Relaxed structures: Pnma La2TiO5(001) on I-42d CuGaS2(110)

2 cells of La2TiO5(001) on 2 of CuGaS2(110), with [010] along [1-10]; the film is strained by −4.3% and −4.9% in the plane and +6.0% along its normal. The learned potential PET-MAD placed the film on the substrate, for up to three pairs of terminations. DFT then relaxed up to 6 Å on each side of the interface, with the rest of the substrate held and the rest of the film rigid, and the same atoms of each slab alone.

The interface (24 Cu, 24 Ga, 32 La, 80 O, 48 S and 16 Ti atoms), relaxed in r2SCAN+rVV10:
224
Lattice="4.3727 6.0972 0 -8.5019 6.0972 0 0 0 60.48" pbc="T T F"
S -3.189 2.337 7.528
S -5.254 8.434 7.528
S -7.486 5.406 7.852
S -1.048 5.406 7.852
Cu -1.369 3.237 8.381
Ga -5.573 6.471 8.373
Ga 0.864 6.471 8.373
Cu -3.434 9.334 8.381
Cu -6.149 8.968 9.549
Cu 0.289 8.968 9.549
S -4.242 5.25 9.728
S 2.195 5.25 9.728
Ga -2.126 6.092 9.725
Ga 4.312 6.092 9.725
S 0.088 2.283 9.76
S -1.976 8.38 9.76
S -3.174 2.287 11.594
Ga -1.013 3.061 11.604
S -7.455 5.346 11.611
S -1.018 5.346 11.611
Cu -5.294 6.093 11.589
Cu 1.143 6.093 11.589
S -5.239 8.384 11.594
Ga -3.078 9.158 11.604
Cu 0 0 13.48
S 0.029 2.285 13.482
Ga -4.251 3.049 13.48
Ga 2.186 3.049 13.48
S -4.22 5.337 13.478
S 2.218 5.337 13.478
Cu -2.065 6.097 13.48
S -2.035 8.382 13.482
S -3.187 2.288 15.358
Cu -1.032 3.049 15.356
S -1.003 5.334 15.354
Ga -5.283 6.097 15.356
Ga 1.154 6.097 15.356
S -5.252 8.385 15.358
Cu -3.097 9.146 15.356
S -3.067 11.431 15.354
Ga 0 0 17.232
S 0.031 2.288 17.23
Cu -4.251 3.049 17.232
Cu 2.186 3.049 17.232
S -4.221 5.334 17.233
S 2.216 5.334 17.233
Ga -2.065 6.097 17.232
S -2.033 8.385 17.23
Ga -1.032 3.049 19.107
S -7.438 5.337 19.109
S -1.001 5.337 19.109
Cu -5.283 6.097 19.107
Cu 1.154 6.097 19.107
S -5.254 8.382 19.106
S 1.183 8.382 19.106
Ga -3.097 9.146 19.107
Cu 0 0 20.983
S 0.029 2.285 20.985
Ga -4.251 3.049 20.983
Ga 2.186 3.049 20.983
S -4.22 5.337 20.981
S 2.218 5.337 20.981
Cu -2.065 6.097 20.983
S -2.035 8.382 20.985
S -3.187 2.288 22.861
Cu -1.032 3.049 22.859
S -1.003 5.334 22.857
Ga -5.283 6.097 22.859
Ga 1.154 6.097 22.859
S -5.252 8.385 22.861
Cu -3.097 9.146 22.859
S -3.067 11.431 22.857
S 0.103 2.261 24.695
Cu -4.318 3.114 24.671
S 2.28 5.273 24.697
Ga -2.094 6.109 24.723
S -2.073 8.403 24.713
S -4.267 5.385 24.765
Ga -8.461 6.078 24.768
Cu -6.232 9.082 24.831
S 1.184 8.358 26.439
Ga -1.086 3.071 26.455
S -0.942 5.334 26.501
Cu 1.205 6.095 26.473
Ga -3.088 9.118 26.615
Cu -5.255 6.092 26.745
S -3.084 11.439 26.746
S -5.292 8.425 26.839
Ga -4.065 2.983 28.413
S -3.923 5.19 28.427
Cu 4.05 6.256 28.37
S -1.801 8.204 28.356
S -0.255 2.467 28.458
Ga 1.811 3.446 28.47
S 1.848 5.661 28.593
Cu -1.799 5.928 28.583
O -3.238 2.33 30.033
O -5.981 8.904 30.036
O -8.066 5.801 30.168
La -5.812 6.449 30.203
La -3.598 9.555 30.259
O -1.028 5.376 30.462
Ti -1.862 3.636 30.78
Ti 0.394 6.674 30.791
O -5.939 4.26 31.095
O -3.832 7.381 31.123
O -0.629 2.716 31.591
O 1.588 5.847 31.76
La -0.447 0.341 32.212
La 1.656 3.433 32.229
O -2.736 4.1 32.299
O -0.4 7.42 32.266
O -6.727 7.187 32.372
O -4.593 10.191 32.376
La -2.608 6.508 32.691
La -5.058 3.642 33.014
O -4.57 5.796 33.902
O -2.572 8.592 33.898
O -7.46 5.364 34.067
Ti -6.053 6.73 34.112
O -5.544 8.608 34.14
Ti -3.931 9.696 34.115
O -1.485 1.095 34.318
O 0.622 4.172 34.281
La 0.626 6.502 34.733
La -1.579 3.449 34.768
O -3.879 2.794 35.08
O -1.66 5.83 35.072
O -6.472 6.964 35.916
O -4.286 10.013 35.916
La -0.301 0.234 36.2
La 1.885 3.283 36.2
O -0.344 2.561 36.743
O 1.843 5.609 36.743
O -2.645 4.225 36.943
O -0.459 7.273 36.943
Ti -4.177 3.016 36.961
Ti -1.991 6.065 36.961
O -3.386 7.011 37.407
O -1.2 10.06 37.407
La -5.522 6.272 38.178
La -3.336 9.32 38.178
O -7.769 5.591 38.299
O -5.583 8.64 38.299
O -3.52 2.542 38.725
O -1.334 5.591 38.725
La -1.273 3.223 38.844
La 0.913 6.272 38.844
O 0.864 3.962 39.613
O 3.051 7.011 39.613
Ti -8.428 6.068 40.062
O -6.896 7.274 40.084
Ti -6.241 9.116 40.062
O -4.71 10.323 40.084
O -4.597 5.614 40.279
O -2.411 8.663 40.279
La -4.554 3.283 40.821
La -2.368 6.332 40.821
O -2.222 3.917 41.106
O -0.036 6.965 41.106
O -8.179 5.89 41.946
O -5.993 8.939 41.946
La -5.846 6.526 42.227
La -3.659 9.575 42.227
O -5.807 4.193 42.769
O -3.62 7.242 42.769
O -3.506 2.534 42.967
Ti -1.969 3.743 42.987
O -1.32 5.582 42.967
Ti 0.218 6.792 42.987
O -0.576 2.793 43.429
O 1.611 5.841 43.429
La -0.623 0.486 44.209
La 1.564 3.534 44.209
O -6.879 7.263 44.329
O -4.692 10.312 44.329
O -2.626 4.211 44.755
O -0.44 7.26 44.755
La -4.873 3.533 44.872
La -2.687 6.582 44.872
O -4.825 5.844 45.646
O -2.639 8.892 45.646
O -7.755 5.581 46.111
Ti -6.219 6.79 46.092
O -5.569 8.63 46.111
Ti -4.033 9.839 46.092
O -1.556 1.137 46.316
O 0.63 4.186 46.316
La -1.595 3.476 46.855
La 0.592 6.524 46.855
O -3.926 2.839 47.138
O -1.74 5.888 47.138
O -6.529 7.011 47.959
O -4.343 10.059 47.959
La -0.335 0.264 48.252
La 1.851 3.312 48.252
O -0.39 2.61 48.784
O 1.796 5.658 48.784
Ti -4.299 3.102 48.943
Ti -2.113 6.151 48.943
O -2.763 4.312 48.963
O -0.577 7.361 48.963
O -5.72 4.124 49.14
O -3.533 7.172 49.14
La -5.458 6.246 50.228
La -3.272 9.294 50.228
O -7.803 5.62 50.471
O -5.617 8.668 50.471
O -3.711 2.684 50.745
O -1.524 5.732 50.745
La -1.423 3.351 50.923
La 0.763 6.399 50.923
O -1.351 0.99 51.535
O 0.835 4.039 51.535
Ti -0.006 0.026 52.047
Ti 2.18 3.075 52.047
O -4.587 5.613 52.15
O -2.4 8.662 52.15
O -7.172 7.477 52.502
O -4.986 10.525 52.502
La -4.552 3.279 52.861
La -2.366 6.327 52.861
O -2.361 4.022 52.98
O -0.175 7.071 52.98

The strained slab of Pnma La2TiO5(001) alone (32 La, 80 O and 16 Ti atoms), relaxed in r2SCAN+rVV10:
128
Lattice="4.3727 6.0972 0 -8.5019 6.0972 0 0 0 36" pbc="T T F"
O -8.029 5.779 6.542
O -5.85 8.833 6.541
La -5.824 6.509 6.681
La -3.641 9.553 6.681
O -3.139 2.272 6.869
O -1.051 5.39 7.144
O -3.619 7.233 7.326
O -5.822 4.195 7.446
Ti -1.92 3.634 7.476
Ti 0.335 6.778 7.476
O -0.581 2.705 8.079
O 1.644 5.805 8.074
La -0.438 0.334 8.598
La 1.683 3.43 8.575
O -6.683 7.147 8.784
O -4.521 10.161 8.784
O -2.707 4.099 9.021
O -0.358 7.373 9.021
La -2.633 6.526 9.188
La -5.089 3.67 9.497
O -4.591 5.82 10.369
O -2.593 8.606 10.37
O -7.451 5.363 10.514
Ti -6.072 6.749 10.578
O -5.549 8.616 10.574
Ti -3.948 9.71 10.578
O 0.646 4.173 10.738
O -1.459 1.066 10.756
La -1.56 3.444 11.242
La 0.63 6.498 11.243
O -1.667 5.833 11.549
O -3.891 2.812 11.557
O -6.474 6.969 12.385
O -4.287 10.018 12.385
La -0.303 0.24 12.67
La 1.884 3.288 12.67
O -0.345 2.566 13.212
O 1.841 5.615 13.212
Ti -4.179 3.022 13.431
O -2.647 4.23 13.412
Ti -1.993 6.07 13.431
O -0.46 7.278 13.412
O -3.388 7.017 13.876
O -1.201 10.066 13.876
La -5.524 6.277 14.647
La -3.338 9.326 14.647
O -7.771 5.597 14.768
O -5.585 8.645 14.768
O -3.522 2.548 15.194
O -1.335 5.596 15.194
La -1.275 3.228 15.313
La 0.912 6.277 15.313
O 0.863 3.967 16.082
O 3.049 7.016 16.082
Ti -8.429 6.073 16.532
Ti -6.243 9.121 16.532
O -6.898 7.279 16.553
O -4.712 10.328 16.553
O -4.599 5.619 16.748
O -2.413 8.668 16.748
La -4.556 3.288 17.29
La -2.37 6.337 17.29
O -2.224 3.922 17.575
O -0.038 6.971 17.575
O -8.181 5.896 18.415
O -5.994 8.944 18.415
La -5.847 6.531 18.697
La -3.661 9.58 18.697
O -5.809 4.199 19.238
O -3.622 7.247 19.238
O -3.508 2.539 19.436
O -1.322 5.588 19.436
Ti -1.97 3.748 19.456
Ti 0.216 6.797 19.456
O -0.577 2.798 19.899
O 1.609 5.847 19.899
La -0.624 0.491 20.678
La 1.562 3.54 20.678
O -6.88 7.268 20.798
O -4.694 10.317 20.798
O -2.628 4.216 21.224
O -0.441 7.265 21.224
La -4.875 3.539 21.342
La -2.689 6.587 21.342
O -4.827 5.849 22.115
O -2.641 8.898 22.115
O -7.757 5.587 22.581
Ti -6.221 6.795 22.561
O -5.57 8.635 22.581
Ti -4.035 9.844 22.561
O -1.558 1.142 22.786
O 0.629 4.191 22.786
La -1.596 3.481 23.324
La 0.59 6.529 23.324
O -3.928 2.844 23.607
O -1.742 5.893 23.607
O -6.531 7.016 24.428
O -4.345 10.065 24.428
La -0.337 0.269 24.722
La 1.85 3.318 24.722
O -0.392 2.615 25.253
O 1.794 5.663 25.253
Ti -4.301 3.107 25.412
O -2.765 4.318 25.432
Ti -2.115 6.156 25.412
O -0.578 7.366 25.432
O -5.721 4.129 25.61
O -3.535 7.178 25.61
La -5.46 6.251 26.697
La -3.274 9.3 26.697
O -7.805 5.625 26.94
O -5.619 8.674 26.94
O -3.712 2.689 27.214
O -1.526 5.738 27.214
La -1.425 3.356 27.392
La 0.761 6.405 27.392
O -1.353 0.995 28.005
O 0.833 4.044 28.005
Ti -0.008 0.032 28.516
Ti 2.178 3.08 28.516
O -4.588 5.618 28.619
O -2.402 8.667 28.619
O -7.174 7.482 28.971
O -4.987 10.531 28.971
La -4.554 3.284 29.331
La -2.368 6.333 29.331
O -2.363 4.028 29.45
O -0.177 7.076 29.45

The interface (24 Cu, 24 Ga, 32 La, 80 O, 48 S and 16 Ti atoms), relaxed in r2SCAN+rVV10:
224
Lattice="4.3727 6.0972 0 -8.5019 6.0972 0 0 0 61.44" pbc="T T F"
S -3.189 2.337 6.854
S -5.254 8.434 6.854
S -7.486 5.406 7.178
S -1.048 5.406 7.178
Cu -1.369 3.237 7.707
Ga -5.573 6.471 7.699
Ga 0.864 6.471 7.699
Cu -3.434 9.334 7.707
Cu -6.149 8.968 8.875
Cu 0.289 8.968 8.875
S 0.088 2.283 9.086
S -4.242 5.25 9.053
S 2.195 5.25 9.053
Ga -2.126 6.092 9.051
Ga 4.312 6.092 9.051
S -1.976 8.38 9.086
S -3.174 2.287 10.92
Ga -1.013 3.061 10.93
S -7.455 5.346 10.937
S -1.018 5.346 10.937
Cu -5.294 6.093 10.915
Cu 1.143 6.093 10.915
S -5.239 8.384 10.92
Ga -3.078 9.158 10.93
Cu 0 0 12.806
S 0.029 2.285 12.808
Ga -4.251 3.049 12.806
Ga 2.186 3.049 12.806
S -4.22 5.337 12.804
S 2.218 5.337 12.804
Cu -2.065 6.097 12.806
S -2.035 8.382 12.808
S -3.187 2.288 14.683
Cu -1.032 3.049 14.682
S -1.003 5.334 14.68
Ga -5.283 6.097 14.682
Ga 1.154 6.097 14.682
S -5.252 8.385 14.683
Cu -3.097 9.146 14.682
S -3.067 11.431 14.68
Ga 0 0 16.557
S 0.031 2.288 16.556
Cu -4.251 3.049 16.557
Cu 2.186 3.049 16.557
S -4.221 5.334 16.559
S 2.216 5.334 16.559
Ga -2.065 6.097 16.557
S -2.033 8.385 16.556
Ga -1.032 3.049 18.433
S -7.438 5.337 18.435
S -1.001 5.337 18.435
Cu -5.283 6.097 18.433
Cu 1.154 6.097 18.433
S -5.254 8.382 18.431
S 1.183 8.382 18.431
Ga -3.097 9.146 18.433
Cu 0 0 20.309
S 0.029 2.285 20.311
Ga -4.251 3.049 20.309
Ga 2.186 3.049 20.309
S -4.22 5.337 20.307
S 2.218 5.337 20.307
Cu -2.065 6.097 20.309
S -2.035 8.382 20.311
S -3.187 2.288 22.187
Cu -1.032 3.049 22.185
S -1.003 5.334 22.183
Ga -5.283 6.097 22.185
Ga 1.154 6.097 22.185
S -5.252 8.385 22.187
Cu -3.097 9.146 22.185
S -3.067 11.431 22.183
S 0.095 2.296 24.019
S 2.272 5.303 24.047
Ga -2.072 6.109 24.035
Cu 0.047 9.163 24.048
S -4.242 5.353 24.085
Ga -8.472 6.123 24.06
S -2.107 8.401 24.077
Cu -6.231 9.105 24.166
S 1.263 8.222 25.732
S -0.875 5.305 25.798
Ga -0.992 3.017 25.899
Ga -3.273 9.136 25.943
S -3.084 11.436 25.998
Cu 1.358 5.889 26.056
Cu -5.218 6.053 26.096
S -5.375 8.368 26.162
Ga -4.335 3.385 27.034
Cu 3.757 6.143 27.307
Cu -2.149 6.361 27.256
S -1.875 8.512 27.707
S -0.288 2.245 27.848
S -3.969 5.342 27.928
Ga 1.837 3.132 28.146
S 1.899 5.344 28.161
La -6.591 5.759 29.448
O -6.209 8.142 29.51
O -3.772 10.377 29.97
La -3.703 7.963 30.144
O -5.126 6.222 31.116
O -7.789 6.499 31.311
Ti -4.562 11.022 31.635
Ti -6.683 8.06 31.711
O -2.422 8.09 31.775
O -5.116 9.141 31.768
O 2.468 5.88 31.902
O 0.48 3.081 31.976
La -1.691 2.162 32.881
La 0.311 5.359 32.887
O -1.826 4.483 33.044
O 0.482 7.645 33.082
La -5.827 5.185 33.342
O -3.769 10.755 33.297
O -6.218 7.495 33.404
La -3.662 8.236 33.666
O -3.949 5.99 34.464
O -1.643 9.225 34.527
O -1.044 6.33 34.746
O -3.068 3.177 34.829
Ti -2.486 5.016 34.751
Ti -0.265 8.132 34.762
O -0.764 1.508 34.894
O 1.381 4.607 34.897
La 1.471 2.214 35.501
La 3.685 5.274 35.475
O -6.899 5.918 35.781
O -4.715 8.98 35.773
O -2.131 4.808 36.605
O 0.055 7.856 36.605
La -1.982 2.397 36.89
La 0.204 5.446 36.89
O 0.235 3.103 37.432
O 2.421 6.151 37.432
O -5.953 7.554 37.632
O -3.767 10.602 37.632
Ti -6.606 5.715 37.651
Ti -4.42 8.764 37.651
O -5.262 4.697 38.096
O -3.076 7.746 38.096
La -3.091 5.485 38.867
La -0.905 8.534 38.867
O -3.015 3.139 38.988
O -0.829 6.187 38.988
O -7.266 6.186 39.414
O -5.08 9.234 39.414
La 1.16 2.435 39.533
La 3.347 5.484 39.533
O -1.012 1.648 40.302
O 1.174 4.696 40.302
Ti -2.353 2.668 40.751
O -1.701 4.505 40.773
Ti -0.167 5.717 40.751
O 0.485 7.554 40.773
O -4.011 6.151 40.968
O -1.825 9.199 40.968
La -6.232 5.444 41.51
La -4.046 8.492 41.51
O -6.38 7.856 41.795
O -4.194 10.904 41.795
O -2.601 2.846 42.635
O -0.414 5.895 42.635
La -2.747 5.261 42.917
La -0.561 8.309 42.917
O -4.969 4.549 43.458
O -2.782 7.598 43.458
O -7.278 6.196 43.656
Ti -6.626 8.04 43.676
O -5.092 9.245 43.656
Ti -4.44 11.089 43.676
O 0.529 2.958 44.118
O 2.715 6.006 44.118
La -1.641 2.173 44.898
La 0.545 5.222 44.898
O -1.718 4.519 45.018
O 0.469 7.567 45.018
O -5.972 7.568 45.444
O -3.786 10.616 45.444
La -5.893 5.222 45.562
La -3.707 8.27 45.562
O -3.72 6.008 46.335
O -1.534 9.057 46.335
O -3.029 3.149 46.8
Ti -2.377 4.991 46.781
O -0.843 6.198 46.8
Ti -0.19 8.04 46.781
O -0.725 1.498 47.005
O 1.461 4.547 47.005
La 1.503 2.211 47.544
La 3.689 5.26 47.544
O -6.855 5.896 47.827
O -4.668 8.944 47.827
O -2.071 4.77 48.648
O 0.115 7.819 48.648
La -1.965 2.389 48.957
La 0.221 5.438 48.957
O 0.315 3.062 49.569
O 2.501 6.11 49.569
O -5.832 7.471 49.624
O -3.646 10.52 49.624
Ti -6.501 5.637 49.656
Ti -4.315 8.686 49.656
O -5.075 4.618 49.906
O -2.888 7.666 49.906
La -3.127 5.53 50.949
La -0.94 8.578 50.949
O -2.94 3.087 51.087
O -0.754 6.135 51.087
O -7.212 6.151 51.33
O -5.025 9.199 51.33
La 1.345 2.32 51.548
La 3.531 5.369 51.548
O -0.871 1.601 52.525
O 1.315 4.65 52.525
Ti -2.279 2.611 52.777
O -1.582 4.42 52.845
Ti -0.092 5.66 52.777
O 0.605 7.469 52.845
O -3.9 6.094 53.05
O -1.714 9.142 53.05
O -2.935 3.082 54.607
O -0.749 6.13 54.607
La -2.859 5.332 54.651
La -0.673 8.381 54.651

The strained slab of Pnma La2TiO5(001) alone (32 La, 80 O and 16 Ti atoms), relaxed in r2SCAN+rVV10:
128
Lattice="4.3727 6.0972 0 -8.5019 6.0972 0 0 0 38.4" pbc="T T F"
O -6.248 7.763 6.748
O -4.059 10.817 6.748
La -6.125 5.37 6.962
La -3.942 8.421 6.956
O -4.451 6.484 8.232
O -2.27 9.524 8.232
Ti -6.674 8.072 8.592
O -5.172 9.303 8.649
Ti -4.487 11.121 8.592
O -7.353 6.251 8.654
O 0.403 2.994 8.864
O 2.591 6.045 8.864
La -1.742 2.226 9.895
La 0.445 5.274 9.894
O -1.745 4.537 10.035
O 0.441 7.585 10.035
O -6.071 7.641 10.397
O -3.887 10.688 10.397
La -5.912 5.217 10.496
La -3.724 8.264 10.487
O -3.872 6.064 11.438
O -1.687 9.11 11.438
Ti -2.451 5.044 11.729
Ti -0.266 8.092 11.729
O -3.11 3.207 11.765
O -0.922 6.254 11.766
O -0.755 1.519 11.885
O 1.431 4.567 11.884
La 1.511 2.203 12.467
La 3.697 5.251 12.467
O -6.842 5.886 12.736
O -4.657 8.935 12.737
O -2.112 4.798 13.584
O 0.074 7.847 13.584
La -1.963 2.388 13.869
La 0.223 5.436 13.869
O 0.254 3.093 14.412
O 2.44 6.142 14.412
Ti -6.587 5.706 14.63
O -5.934 7.544 14.611
Ti -4.401 8.754 14.63
O -3.748 10.593 14.611
O -5.243 4.688 15.076
O -3.057 7.737 15.076
La -3.072 5.476 15.847
La -0.886 8.524 15.847
O -2.996 3.129 15.967
O -0.81 6.178 15.967
O -7.247 6.176 16.393
O -5.06 9.225 16.393
La 1.179 2.425 16.513
La 3.366 5.474 16.513
O -0.993 1.638 17.281
O 1.193 4.687 17.281
Ti -2.334 2.658 17.731
Ti -0.148 5.707 17.731
O -1.682 4.496 17.752
O 0.504 7.544 17.752
O -3.992 6.141 17.948
O -1.806 9.19 17.948
La -6.213 5.434 18.49
La -4.027 8.483 18.49
O -6.361 7.846 18.775
O -4.175 10.895 18.775
O -2.582 2.837 19.615
O -0.395 5.886 19.615
La -2.728 5.251 19.896
La -0.542 8.3 19.896
O -4.95 4.54 20.438
O -2.763 7.588 20.438
O -7.259 6.186 20.635
O -5.073 9.235 20.635
Ti -6.607 8.03 20.655
Ti -4.421 11.079 20.655
O 0.548 2.948 21.098
O 2.734 5.997 21.098
La -1.622 2.163 21.877
La 0.564 5.212 21.877
O -1.698 4.509 21.997
O 0.488 7.558 21.997
O -5.953 7.558 22.424
O -3.767 10.607 22.424
La -5.874 5.212 22.541
La -3.688 8.261 22.541
O -3.701 5.999 23.315
O -1.515 9.047 23.315
O -3.01 3.139 23.78
Ti -2.358 4.982 23.761
O -0.824 6.188 23.78
Ti -0.171 8.03 23.761
O -0.706 1.488 23.985
O 1.48 4.537 23.985
La 1.522 2.202 24.523
La 3.708 5.25 24.523
O -6.836 5.886 24.807
O -4.649 8.935 24.807
O -2.052 4.761 25.628
O 0.134 7.809 25.628
La -1.946 2.38 25.936
La 0.24 5.428 25.936
O 0.334 3.052 26.548
O 2.52 6.101 26.548
Ti -6.482 5.628 26.636
O -5.813 7.461 26.604
Ti -4.296 8.676 26.636
O -3.627 10.51 26.604
O -5.056 4.608 26.886
O -2.869 7.657 26.886
La -3.108 5.52 27.928
La -0.921 8.569 27.928
O -2.921 3.077 28.066
O -0.735 6.126 28.066
O -7.193 6.141 28.31
O -5.006 9.19 28.31
La 1.364 2.311 28.528
La 3.55 5.359 28.528
O -0.852 1.591 29.505
O 1.334 4.64 29.505
Ti -2.26 2.602 29.756
O -1.563 4.41 29.824
Ti -0.073 5.65 29.756
O 0.624 7.459 29.824
O -3.881 6.084 30.029
O -1.695 9.133 30.029
O -2.916 3.072 31.587
La -2.84 5.322 31.63
O -0.73 6.121 31.587
La -0.654 8.371 31.63

The interface (24 Cu, 24 Ga, 32 La, 80 O, 48 S and 16 Ti atoms), relaxed in r2SCAN+rVV10:
224
Lattice="4.3727 6.0972 0 -8.5019 6.0972 0 0 0 64" pbc="T T F"
S -3.189 2.337 7.59
S -5.254 8.434 7.59
S -7.486 5.406 7.914
S -1.048 5.406 7.914
Cu -1.369 3.237 8.443
Ga -5.573 6.471 8.435
Ga 0.864 6.471 8.435
Cu -3.434 9.334 8.443
Cu -6.149 8.968 9.611
Cu 0.289 8.968 9.611
S 0.088 2.283 9.822
S -4.242 5.25 9.79
S 2.195 5.25 9.79
Ga -2.126 6.092 9.787
Ga 4.312 6.092 9.787
S -1.976 8.38 9.822
S -3.174 2.287 11.656
Ga -1.013 3.061 11.666
S -7.455 5.346 11.673
S -1.018 5.346 11.673
Cu -5.294 6.093 11.651
Cu 1.143 6.093 11.651
S -5.239 8.384 11.656
Ga -3.078 9.158 11.666
Cu 0 0 13.542
S 0.029 2.285 13.544
Ga -4.251 3.049 13.542
Ga 2.186 3.049 13.542
S -4.22 5.337 13.54
S 2.218 5.337 13.54
Cu -2.065 6.097 13.542
S -2.035 8.382 13.544
S -3.187 2.288 15.419
Cu -1.032 3.049 15.418
S -1.003 5.334 15.416
Ga -5.283 6.097 15.418
Ga 1.154 6.097 15.418
S -5.252 8.385 15.419
Cu -3.097 9.146 15.418
S -3.067 11.431 15.416
Ga 0 0 17.294
S 0.031 2.288 17.292
Cu -4.251 3.049 17.294
Cu 2.186 3.049 17.294
S -4.221 5.334 17.295
S 2.216 5.334 17.295
Ga -2.065 6.097 17.294
S -2.033 8.385 17.292
Ga -1.032 3.049 19.169
S -7.438 5.337 19.171
S -1.001 5.337 19.171
Cu -5.283 6.097 19.169
Cu 1.154 6.097 19.169
S -5.254 8.382 19.168
S 1.183 8.382 19.168
Ga -3.097 9.146 19.169
Cu 0 0 21.045
S 0.029 2.285 21.047
Ga -4.251 3.049 21.045
Ga 2.186 3.049 21.045
S -4.22 5.337 21.043
S 2.218 5.337 21.043
Cu -2.065 6.097 21.045
S -2.035 8.382 21.047
S -3.187 2.288 22.923
Cu -1.032 3.049 22.921
S -1.003 5.334 22.919
Ga -5.283 6.097 22.921
Ga 1.154 6.097 22.921
S -5.252 8.385 22.923
Cu -3.097 9.146 22.921
S -3.067 11.431 22.919
S -0.007 2.296 24.804
Cu 2.149 3.06 24.801
S -4.188 5.307 24.78
S 2.197 5.35 24.821
Ga -2.041 6.098 24.823
Ga 4.364 6.095 24.777
S -2.024 8.377 24.786
Cu 0.135 9.12 24.823
Ga -1.211 3.064 26.61
S -7.34 5.307 26.569
S -5.186 8.269 26.555
Cu -5.145 5.966 26.728
Ga -3.036 9.11 26.71
S -1.042 5.342 26.765
Cu 1.158 6.041 26.799
S 1.067 8.357 26.763
Ga 1.979 3.325 27.856
Cu -0.186 0.178 28.002
S 0.052 2.329 28.465
Ga -4.455 3.266 28.628
Cu -2.192 6.1 28.645
S -2.163 8.413 28.637
S 2.346 5.312 28.661
S -4.371 5.459 28.757
O 0.793 8.608 30.066
O -1.417 5.642 30.465
La -1.566 3.456 30.773
La 0.641 6.399 30.759
O -1.647 1.189 31.696
O 0.608 4.12 31.699
O -1.302 3.228 33.395
O 0.91 6.234 33.387
Ti 0.458 4.254 33.466
Ti 2.642 7.319 33.468
O 1.813 3.281 34.126
O 4.016 6.335 34.061
La -6.601 7.015 34.723
La -4.423 10.07 34.725
O -4.397 7.747 34.851
O -2.211 10.787 34.85
O -0.22 4.746 35.3
O 1.971 7.794 35.289
La -2.416 4.018 35.487
La -0.225 7.055 35.478
O -2.327 6.266 36.264
O -0.146 9.303 36.262
O -5.26 6.053 36.606
Ti -3.741 7.275 36.57
O -3.083 9.11 36.611
Ti -1.555 10.318 36.57
O 0.928 1.608 36.763
O 3.116 4.669 36.762
La 0.882 3.955 37.28
La 3.065 7.008 37.291
O -1.471 3.335 37.59
O 0.715 6.383 37.589
O -4.027 7.479 38.441
O -1.841 10.528 38.441
La -6.362 6.841 38.725
La -4.175 9.89 38.725
O 2.109 3.087 39.268
O 4.296 6.136 39.268
Ti -1.738 3.523 39.486
O -0.205 4.733 39.468
Ti 0.448 6.572 39.486
O 1.982 7.782 39.468
O -3.082 4.541 39.932
O -0.896 7.59 39.932
La -3.067 6.802 40.703
La -0.88 9.85 40.703
O -5.329 6.1 40.824
O -3.143 9.148 40.824
O -1.078 3.052 41.25
O 1.108 6.101 41.25
La 1.184 3.755 41.369
La 3.37 6.803 41.369
O -7.332 7.59 42.138
O -5.146 10.639 42.138
Ti -5.991 6.57 42.587
O -4.457 7.782 42.608
Ti -3.805 9.619 42.587
O -2.27 10.83 42.608
O -2.147 6.136 42.804
O 0.04 9.185 42.804
La -2.112 3.795 43.346
La 0.075 6.843 43.346
O 0.222 4.431 43.631
O 2.409 7.48 43.631
O -5.744 6.392 44.471
O -3.557 9.44 44.471
La -3.411 7.026 44.752
La -1.224 10.075 44.752
O -3.376 4.689 45.294
O -1.189 7.738 45.294
O -1.066 3.042 45.491
Ti 0.468 4.247 45.511
O 1.12 6.091 45.491
Ti 2.655 7.296 45.511
O 1.815 3.232 45.954
O 4.001 6.281 45.954
La -6.703 7.065 46.734
La -4.517 10.114 46.734
O -4.44 7.768 46.853
O -2.254 10.817 46.853
O -0.186 4.719 47.28
O 2.001 7.768 47.28
La -2.451 4.016 47.397
La -0.265 7.065 47.397
O -2.437 6.279 48.171
O -0.251 9.327 48.171
O -5.315 6.089 48.636
Ti -3.781 7.296 48.617
O -3.129 9.138 48.636
Ti -1.595 10.344 48.617
O 0.883 1.643 48.841
O 3.069 4.692 48.841
La 0.842 3.978 49.379
La 3.028 7.027 49.379
O -1.489 3.342 49.663
O 0.697 6.391 49.663
O -4.042 7.485 50.499
O -1.855 10.533 50.499
La -6.378 6.848 50.788
La -4.192 9.897 50.788
O 2.039 3.121 51.372
O 4.226 6.169 51.372
Ti -1.828 3.591 51.515
O -0.3 4.798 51.47
Ti 0.358 6.639 51.515
O 1.886 7.846 51.47
O -3.253 4.61 51.765
O -1.067 7.658 51.765
La -3.083 6.794 52.745
La -0.897 9.843 52.745
O -5.389 6.142 52.797
O -3.202 9.191 52.797
O -1.14 3.093 53.203
O 1.046 6.142 53.203
La 1.054 3.829 53.389
La 3.241 6.878 53.389
O 1.044 1.53 54.226
O 3.231 4.579 54.226
O -4.547 7.847 54.534
O -2.36 10.896 54.534
Ti -6.051 6.619 54.589
Ti -3.865 9.668 54.589
O -3.894 5.061 55.149
O -1.707 8.11 55.149
La -3.424 7.05 56.339
La -1.238 10.098 56.339
O -5.777 6.423 56.439
O -3.591 9.472 56.439
